Relaxed crystal structures

Hf(SO4)2 (P-3m1), relaxed in optB86b-vdW:
{"group": "P-3m1", "cell": {"a": 5.334, "c": 5.856}, "sites": [["Hf", "1a", 0, 0, 0], ["S", "2d", "1/3", "2/3", 0.2976], ["O", "2d", "1/3", "2/3", 0.5419], ["O", "6i", 0.1829, 0.8171, 0.1991]]}

Pt(SO4)2 (P-3), relaxed in optB86b-vdW:
{"group": "P-3", "cell": {"a": 4.674, "c": 7.277}, "sites": [["Pt", "1a", 0, 0, 0], ["S", "2d", "1/3", "2/3", 0.2441], ["O", "2d", "1/3", "2/3", 0.4399], ["O", "6g", 0.0301, 0.3583, 0.1679]]}

PbRe2O8 (P-3m1), relaxed in optB86b-vdW:
{"group": "P-3m1", "cell": {"a": 6.638, "c": 4.934}, "sites": [["Pb", "1a", 0, 0, 0], ["Re", "2d", "1/3", "2/3", 0.369], ["O", "2d", "1/3", "2/3", 0.7184], ["O", "6i", 0.1885, 0.8115, 0.2615]]}

HfMo2O8 (P-3m1), relaxed in optB86b-vdW:
{"group": "P-3m1", "cell": {"a": 5.894, "c": 5.851}, "sites": [["Hf", "1a", 0, 0, 0], ["Mo", "2d", "1/3", "2/3", 0.2996], ["O", "2d", "1/3", "2/3", 0.5921], ["O", "6i", 0.1668, 0.8332, 0.2009]]}

BeRe2O8 (P-3m1), relaxed in optB86b-vdW:
{"group": "P-3m1", "cell": {"a": 5.408, "c": 6.074}, "sites": [["Be", "1a", 0, 0, 0], ["Re", "2d", "1/3", "2/3", 0.2714], ["O", "2d", "1/3", "2/3", 0.556], ["O", "6i", 0.1581, 0.8419, 0.1755]]}

Si(SO4)2 (P-3), relaxed in optB86b-vdW:
{"group": "P-3", "cell": {"a": 4.562, "c": 7.003}, "sites": [["Si", "1a", 0, 0, 0], ["S", "2d", "1/3", "2/3", 0.2316], ["O", "2d", "1/3", "2/3", 0.4337], ["O", "6g", 0.0491, 0.3387, 0.1489]]}

HfW2O8 (P-3m1), relaxed in optB86b-vdW:
{"group": "P-3m1", "cell": {"a": 5.914, "c": 5.835}, "sites": [["Hf", "1a", 0, 0, 0], ["W", "2d", "1/3", "2/3", 0.2996], ["O", "2d", "1/3", "2/3", 0.597], ["O", "6i", 0.1663, 0.8337, 0.201]]}

CdRe2O8 (P-3m1), relaxed in optB86b-vdW:
{"group": "P-3m1", "cell": {"a": 6.228, "c": 5.175}, "sites": [["Cd", "1a", 0, 0, 0], ["Re", "2d", "1/3", "2/3", 0.3319], ["O", "2d", "1/3", "2/3", 0.6649], ["O", "6i", 0.179, 0.821, 0.23]]}

CdRe2O8 (P-3m1), relaxed in r2SCAN+rVV10:
{"group": "P-3m1", "cell": {"a": 6.219, "c": 4.897}, "sites": [["Cd", "1a", 0, 0, 0], ["Re", "2d", "1/3", "2/3", 0.3419], ["O", "2d", "1/3", "2/3", 0.6913], ["O", "6i", 0.1796, 0.8204, 0.2372]]}

CdTc2O8 (P-3m1), relaxed in optB86b-vdW:
{"group": "P-3m1", "cell": {"a": 6.175, "c": 5.197}, "sites": [["Cd", "1a", 0, 0, 0], ["Tc", "2d", "1/3", "2/3", 0.3341], ["O", "2d", "1/3", "2/3", 0.6615], ["O", "6i", 0.1794, 0.8206, 0.2319]]}

Cd(ClO4)2 (P-3m1), relaxed in optB86b-vdW:
{"group": "P-3m1", "cell": {"a": 5.477, "c": 6.233}, "sites": [["Cd", "1a", 0, 0, 0], ["Cl", "2d", "1/3", "2/3", 0.303], ["O", "2d", "1/3", "2/3", 0.5325], ["O", "6i", 0.1877, 0.8123, 0.223]]}

Cd(ClO4)2 (P-3), relaxed in optB86b-vdW:
{"group": "P-3", "cell": {"a": 4.993, "c": 7.284}, "sites": [["Cd", "1a", 0, 0, 0], ["Cl", "2d", "1/3", "2/3", 0.2585], ["O", "2d", "1/3", "2/3", 0.454], ["O", "6g", 0.0501, 0.3943, 0.1861]]}
